Relaxed point defects in ZnSiN2 (P-4m2)

Each is one defect in a periodic cell, named by the atoms that it adds and removes. Nearby atoms may have rearranged, and its site needn't be the most stable one. Unless it was free, the lattice is the bulk crystal's, which may come from another functional.

One interstitial Ag atom (AgN38Si19Zn19, charge -1), loosely relaxed in r2SCAN:
77
Lattice="-5.9685 5.9685 -4.5728 0 -8.9527 -4.5728 -2.9842 -2.9842 9.1455" pbc="T T T"
N -5.961 -1.416 -7.748
Ag -5.298 -3.725 -6.709
N -4.45 -2.349 -5.485
Zn -2.926 -5.987 -4.559
Zn -5.986 0.007 -4.57
Zn -2.93 -2.992 -4.534
Zn -5.863 3.006 -4.483
Zn -6.07 -2.883 -4.45
N -5.978 -4.47 -3.251
N -2.982 -7.471 -3.227
N -3.004 -4.498 -3.238
N -2.957 -1.494 -3.169
N -6.015 1.42 -3.175
N -5.942 -1.442 -3.141
Si -4.017 3.595 -2.829
Si -1.517 -7.434 -2.273
Si -4.489 -4.512 -2.298
Si -1.52 -4.457 -2.285
Si -7.455 -4.439 -2.29
Si -4.442 -1.566 -2.256
Si -1.477 -1.476 -2.251
Si -4.499 1.294 -2.268
Si -7.395 -1.45 -2.217
N -1.505 0.044 -1.363
N -1.579 -8.942 -1.345
N -4.487 -5.985 -1.342
N -7.453 -5.915 -1.338
N -1.515 -5.95 -1.331
N -4.473 -3.054 -1.337
N -7.439 -2.968 -1.319
N -1.474 -2.992 -1.345
N -4.466 -0.124 -1.29
N -7.477 0.036 -1.276
N -4.356 2.721 -1.296
Zn -5.939 3.05 -0.109
Zn -3.033 -8.905 0.015
Zn -5.985 -5.975 0.043
Zn -2.997 -5.961 0.012
Zn -5.95 -2.993 0.004
Zn -2.957 -3.003 -0.011
Zn -5.962 0.044 0.013
Zn -2.955 -0.029 0.024
N -0.664 -1.409 0.988
N -5.585 -7.517 1.221
N -6.076 -1.467 1.292
N -3.253 -1.54 1.308
N -5.962 1.566 1.301
N -2.843 -7.432 1.365
N -3.014 -4.477 1.36
N -5.998 -4.448 1.371
Si -1.783 -1.498 2.218
Si -7.55 -1.357 2.216
Si -7.463 1.581 2.236
Si -4.302 -7.449 2.315
Si -4.506 -4.475 2.301
Si -1.528 -4.473 2.308
Si -4.64 -1.512 2.272
Si -4.489 1.498 2.263
Si -7.446 -4.235 2.381
N -7.505 0.103 3.101
N -4.425 -8.946 3.233
N -4.464 -5.967 3.238
N -4.559 -2.988 3.248
N -1.556 -2.954 3.214
N -7.496 -2.724 3.244
N -4.503 -0.012 3.185
Zn -6.007 -0.117 4.39
Zn -3.005 -11.835 4.528
Zn -2.968 -8.936 4.584
Zn -3.009 -5.895 4.597
Zn -6.031 -3.039 4.591
Zn -3.039 -2.934 4.557
N -3.061 -7.421 5.865
N -3 -4.395 5.903
N -5.957 -1.532 5.923
N -2.978 -1.452 5.907
Si -4.463 -1.484 6.854

One interstitial Ag atom (AgN38Si19Zn19, atomic moments summing to 0.5 μB), loosely relaxed in r2SCAN:
77
Lattice="-5.9685 5.9685 -4.5728 0 -8.9527 -4.5728 -2.9842 -2.9842 9.1455" pbc="T T T"
N -5.958 -1.369 -7.69
Si -4.416 -4.525 -6.737
N -4.433 -2.982 -5.89
Zn -5.931 -2.954 -4.579
Zn -2.945 -2.987 -4.561
Zn -5.988 2.876 -4.569
Zn -2.925 -5.968 -4.537
Zn -5.93 0.003 -4.547
Zn -0.971 -8.362 -4.385
N -5.898 -4.439 -3.288
N -2.969 -7.431 -3.184
N -2.938 -4.473 -3.225
N -5.94 -1.486 -3.229
N -2.971 -1.513 -3.244
N -5.954 1.475 -3.188
N -5.943 4.308 -2.995
Si -7.41 -4.437 -2.371
Si -4.474 -7.459 -2.285
Si -4.441 -4.474 -2.307
Si -1.471 -4.464 -2.269
Si -7.427 -1.482 -2.294
Si -4.45 -1.513 -2.298
Si -1.469 -1.49 -2.322
Si -4.449 1.484 -2.27
Si -1.497 -7.429 -2.18
N -7.257 -5.949 -1.605
N -1.555 0.036 -1.503
N -4.432 -5.962 -1.351
N -7.418 -2.982 -1.364
N -4.462 -0.028 -1.354
N -1.493 -8.929 -1.276
N -1.487 -5.927 -1.276
N -4.447 -2.996 -1.34
N -1.474 -2.964 -1.338
N -7.447 -0.007 -1.337
N -4.402 2.925 -1.263
Zn -3.007 -8.909 0.004
Zn -2.969 -5.934 0.042
Zn -5.939 -3 -0.004
Zn -2.965 -2.982 0.013
Zn -5.964 -0.054 -0.021
Zn -5.945 2.982 0.002
Zn -5.771 -5.921 0.051
Zn -3.176 -0.072 0.095
N -5.96 -1.519 1.341
N -5.901 1.439 1.268
N -5.916 -7.474 1.403
N -2.957 -7.44 1.355
N -5.938 -4.467 1.369
N -2.966 -4.456 1.374
N -3.014 -1.535 1.401
Si -7.403 1.465 2.168
Si -4.426 -7.458 2.317
Si -7.423 -4.475 2.32
Si -4.451 -4.465 2.322
Si -1.48 -4.463 2.324
Si -7.444 -1.511 2.286
Si -4.5 -1.51 2.325
Si -1.506 -1.47 2.336
N -4.428 -8.97 3.24
N -4.447 -5.966 3.249
N -7.437 -0.009 3.192
N -4.485 0.007 3.235
N -7.434 -2.981 3.26
N -4.485 -2.987 3.273
N -1.505 -2.984 3.28
Zn -2.903 -8.896 4.565
Zn -2.964 -5.983 4.575
Zn -5.965 -2.983 4.607
Zn -2.99 -2.979 4.592
Zn -5.979 0.034 4.566
Ag -8.098 2.263 4.59
N -2.972 -7.457 5.929
N -2.965 -4.494 5.882
N -2.96 -1.45 5.87
N -5.983 -1.449 5.881
Si -4.467 -1.457 6.767

One interstitial Ag atom (AgN72Si36Zn36, charge +1), relaxed in r2SCAN:
145
Lattice="-8.9527 -8.9527 0 8.9527 -8.9527 0 0 -8.9527 9.1455" pbc="T T T"
Zn 0.001 -11.92 0.001
Zn 2.981 -11.933 0.001
Zn 5.954 -11.928 0.01
Zn 0.005 -8.957 0
Zn 2.974 -8.953 0
Zn 5.915 -8.965 0.012
Zn -5.757 -8.836 0.025
Zn -2.984 -5.969 0.001
Zn 0.002 -6.01 0.001
Zn 2.978 -5.975 0.001
Zn 5.965 -5.967 0
Zn 3.048 -3.05 0
Ag 1.167 -1.223 0
N -2.984 -13.427 1.334
N -0.004 -13.416 1.347
N 2.98 -13.432 1.335
N -2.975 -10.442 1.342
N 0.003 -10.442 1.342
N 2.978 -10.443 1.339
N -2.984 -7.46 1.339
N 0.001 -7.469 1.346
N 2.983 -7.459 1.339
N 5.973 -7.458 1.343
N -2.98 -4.477 1.338
N -0.016 -16.35 1.415
N -5.944 -10.464 1.429
N 5.963 -10.443 1.357
N -5.966 -7.446 1.364
N -0.001 -4.518 1.387
N 2.982 -4.481 1.353
N -0.032 -1.597 1.594
Si -1.527 -16.396 2.344
Si 1.503 -16.418 2.321
Si -4.468 -13.426 2.288
Si -1.5 -13.419 2.288
Si 1.493 -13.429 2.283
Si 4.475 -13.426 2.274
Si -4.442 -10.448 2.317
Si -1.485 -10.443 2.285
Si 1.491 -10.448 2.286
Si 4.462 -10.445 2.287
Si -4.461 -7.455 2.302
Si -1.493 -7.465 2.285
Si 1.494 -7.47 2.287
Si 4.472 -7.461 2.282
Si -1.512 -4.484 2.316
Si 1.504 -4.492 2.316
Si 7.413 -10.452 2.362
Si -7.448 -10.48 2.458
N -4.471 -14.92 3.218
N 1.494 -14.918 3.235
N 4.476 -14.912 3.224
N -4.453 -11.946 3.247
N -1.495 -11.932 3.226
N 1.492 -11.943 3.225
N 4.472 -11.941 3.217
N -1.496 -8.953 3.226
N 1.493 -8.958 3.227
N 4.475 -8.951 3.221
N -4.462 -8.945 3.245
N -1.505 -5.98 3.234
N 1.497 -5.984 3.235
N -1.525 -17.887 3.276
N 1.504 -17.891 3.29
N -1.509 -14.898 3.251
N -7.431 -11.994 3.319
N 7.419 -11.965 3.284
Zn -0.007 -11.967 4.548
Zn 2.992 -11.979 4.544
Zn -0.006 -8.931 4.549
Zn -0.024 -20.897 4.594
Zn -3.016 -17.897 4.594
Zn -0.02 -17.899 4.595
Zn 3.016 -17.898 4.599
Zn -5.955 -14.887 4.555
Zn -3.001 -14.914 4.578
Zn -0.004 -14.934 4.567
Zn 2.99 -14.938 4.565
Zn 5.955 -14.901 4.563
Zn -5.92 -11.947 4.607
Zn -2.97 -11.944 4.58
Zn 5.931 -11.948 4.594
Zn -2.975 -8.95 4.576
Zn 2.993 -8.927 4.551
Zn -0.007 -5.935 4.551
N 3.037 -10.464 5.836
N -0.002 -22.379 5.924
N -2.969 -19.398 5.913
N 0.006 -19.396 5.918
N 2.992 -19.395 5.923
N -5.942 -16.376 5.869
N -2.974 -16.402 5.915
N 0 -16.409 5.921
N 2.98 -16.41 5.922
N 5.939 -16.391 5.888
N 2.995 -13.453 5.897
N -5.963 -13.427 5.93
N -2.994 -13.433 5.918
N -0.007 -13.445 5.898
N 5.967 -13.433 5.926
N -0.012 -10.451 5.857
N -2.986 -10.446 5.908
N -0.017 -7.425 5.869
Si 1.525 -10.455 6.693
Si -4.46 -19.405 6.835
Si -7.453 -16.361 6.783
Si -4.468 -16.394 6.838
Si 7.435 -16.373 6.79
Si 1.495 -13.462 6.825
Si -1.499 -13.445 6.838
Si -1.487 -10.452 6.822
Si -1.492 -22.372 6.863
Si 1.493 -22.364 6.858
Si -1.482 -19.396 6.86
Si 1.497 -19.395 6.861
Si 4.478 -19.397 6.863
Si -1.487 -16.411 6.861
Si 1.49 -16.42 6.861
Si 4.466 -16.408 6.861
Si -4.478 -13.427 6.872
Si 4.475 -13.438 6.857
N -7.377 -17.865 7.585
N 7.395 -17.881 7.72
N 1.513 -11.962 7.711
N -1.496 -23.876 7.799
N 1.49 -23.864 7.789
N -4.473 -20.887 7.791
N -1.492 -20.885 7.808
N 1.492 -20.882 7.808
N 4.48 -20.885 7.811
N -4.443 -17.904 7.767
N -1.484 -17.903 7.801
N 1.492 -17.907 7.805
N 4.471 -17.902 7.802
N -4.476 -14.923 7.811
N -1.492 -14.918 7.807
N 1.49 -14.928 7.802
N 4.475 -14.921 7.811
N -1.511 -11.939 7.775
Zn -0.371 -26.388 9.088
Zn 2.977 -23.862 9.138
Zn 0.012 -23.792 9.133
Zn -2.979 -20.884 9.145
Zn -2.95 -17.907 9.144
Zn -0.144 -12.19 9.117

One interstitial Ag atom (AgN72Si36Zn36, charge +2, atomic moments summing to 0.8 μB), relaxed in r2SCAN:
145
Lattice="-8.9527 -8.9527 0 8.9527 -8.9527 0 0 -8.9527 9.1455" pbc="T T T"
Zn -2.979 -14.886 0.001
Zn -0.003 -11.934 0.004
Zn 2.959 -11.939 -0.001
Zn 7.611 -10.288 0
Zn 5.77 -8.763 0.011
Ag -8.568 -8.57 0.001
Zn -2.986 -5.994 -0.001
Zn 0.004 -6.005 0.001
Zn 2.987 -5.965 -0.001
Zn -3.105 -3.106 -0.001
N -2.981 -13.42 1.342
N 2.99 -13.432 1.337
N -5.971 -10.439 1.336
N -2.984 -10.441 1.337
N 0.006 -10.447 1.34
N 2.997 -10.442 1.33
N 6.025 -10.435 1.346
N -2.986 -7.465 1.338
N 0.001 -7.468 1.343
N 2.986 -7.455 1.339
N 2.983 -4.471 1.336
N 0.004 -13.43 1.352
N -5.979 -7.45 1.357
N 5.965 -7.423 1.382
N -2.975 -4.491 1.352
N 0.004 -4.503 1.368
N -0.027 -1.554 1.442
N -0.032 -16.278 1.533
Si -4.476 -13.421 2.278
Si -1.499 -13.421 2.294
Si 1.505 -13.425 2.291
Si 4.476 -13.438 2.286
Si -7.435 -10.443 2.311
Si -4.471 -10.44 2.281
Si -1.491 -10.442 2.277
Si 1.499 -10.442 2.278
Si 4.473 -10.439 2.281
Si -4.472 -7.459 2.286
Si -1.494 -7.468 2.281
Si 1.494 -7.461 2.283
Si 4.456 -7.44 2.305
Si -1.492 -4.492 2.307
Si 1.509 -4.484 2.303
Si -1.537 -16.378 2.382
Si 1.518 -16.383 2.367
Si 7.457 -10.456 2.46
N -4.48 -14.903 3.234
N 4.483 -14.921 3.23
N -7.452 -11.94 3.239
N -4.482 -11.933 3.22
N -1.492 -11.93 3.224
N 1.506 -11.934 3.219
N 4.497 -11.933 3.207
N -4.483 -8.95 3.225
N -1.493 -8.955 3.224
N 1.501 -8.953 3.22
N 4.488 -8.951 3.217
N -1.493 -5.981 3.231
N 1.494 -5.973 3.233
N -1.507 -17.889 3.3
N 1.494 -17.906 3.25
N -1.522 -14.88 3.288
N 1.512 -14.888 3.279
N 7.452 -11.972 3.292
Zn -2.996 -11.965 4.541
Zn 0.009 -11.973 4.533
Zn 3.004 -11.964 4.542
Zn -2.993 -8.929 4.546
Zn 0.006 -8.937 4.537
Zn 0.025 -20.898 4.598
Zn -3.02 -17.896 4.611
Zn 0.017 -17.899 4.608
Zn 2.997 -17.908 4.583
Zn -5.966 -14.893 4.558
Zn -3.012 -14.901 4.603
Zn -0.004 -14.911 4.591
Zn 3.013 -14.919 4.586
Zn 5.971 -14.912 4.57
Zn -5.959 -11.934 4.574
Zn 5.942 -11.948 4.603
Zn 2.993 -8.957 4.553
Zn -0.003 -5.956 4.562
N 0.017 -10.462 5.843
N 0.004 -22.388 5.919
N -2.975 -19.397 5.918
N 0.001 -19.399 5.919
N 2.975 -19.399 5.912
N -5.934 -16.394 5.865
N -2.979 -16.4 5.925
N 0.001 -16.403 5.923
N 2.981 -16.411 5.911
N 5.967 -16.406 5.904
N -5.967 -13.422 5.913
N -2.978 -13.409 5.938
N 0.003 -13.418 5.927
N 3.003 -13.432 5.909
N 5.973 -13.434 5.924
N -3.018 -10.456 5.851
N 3.026 -10.474 5.858
N 0 -7.459 5.892
Si -1.502 -10.451 6.684
Si 4.463 -19.399 6.836
Si -7.43 -16.39 6.777
Si 4.47 -16.399 6.84
Si 7.464 -16.39 6.833
Si 1.513 -13.45 6.839
Si 1.527 -10.489 6.764
Si -1.487 -22.378 6.863
Si 1.495 -22.379 6.857
Si -4.466 -19.404 6.85
Si -1.487 -19.397 6.866
Si 1.487 -19.4 6.863
Si -4.471 -16.402 6.853
Si -1.488 -16.407 6.866
Si 1.493 -16.413 6.861
Si -4.484 -13.431 6.858
Si -1.484 -13.433 6.865
Si 4.485 -13.431 6.866
N -7.327 -17.938 7.611
N 7.4 -17.934 7.699
N -1.487 -23.878 7.808
N 1.502 -23.886 7.787
N -4.467 -20.888 7.801
N -1.488 -20.891 7.806
N 1.488 -20.893 7.805
N 4.461 -20.881 7.792
N -4.476 -17.902 7.791
N -1.492 -17.9 7.803
N 1.486 -17.905 7.8
N 4.451 -17.903 7.776
N -4.478 -14.917 7.807
N -1.489 -14.909 7.815
N 1.497 -14.921 7.805
N 4.481 -14.925 7.808
N -1.482 -11.881 7.799
N 1.528 -11.941 7.762
Zn 0 -23.838 9.145
Zn -5.934 -20.884 9.142
Zn -2.976 -20.881 9.144
Zn -5.931 -17.905 9.143
Zn -2.981 -17.908 9.138
Zn -0.006 -17.912 9.144
Zn 2.947 -17.901 9.143
Zn -5.972 -14.924 9.144
Zn 0.187 -12.131 9.134
